Relaxed point defects in Mo2Ti3Si3 (P63/mcm)

Each is one defect in a periodic cell, named by the atoms that it adds and removes. Nearby atoms may have rearranged, and its site needn't be the most stable one. Unless it was free, the lattice is the bulk crystal's, which may come from another functional.

One interstitial He atom (HeMo4Si6Ti6), relaxed in r2SCAN with the lattice free:
17
Lattice="0 0 5.1235 3.7109 6.4274 0 -7.4218 0 0" pbc="T T T"
He -7.295 0.065 1.204
Ti -5.358 0.065 1.204
Si -2.757 0.065 1.204
Ti -0.842 1.742 1.204
Si -5.853 2.562 1.204
Si -2.142 3.995 1.204
Ti -4.552 4.815 1.204
Mo -3.584 2.207 2.485
Mo 0.127 4.349 2.485
Si -4.384 0.065 3.766
Ti -1.722 0.065 3.766
Ti -6.37 1.666 3.766
Si -1.329 2.586 3.766
Si -5.04 3.971 3.766
Ti -2.66 4.891 3.766
Mo -3.584 2.207 5.046
Mo 0.127 4.349 5.046
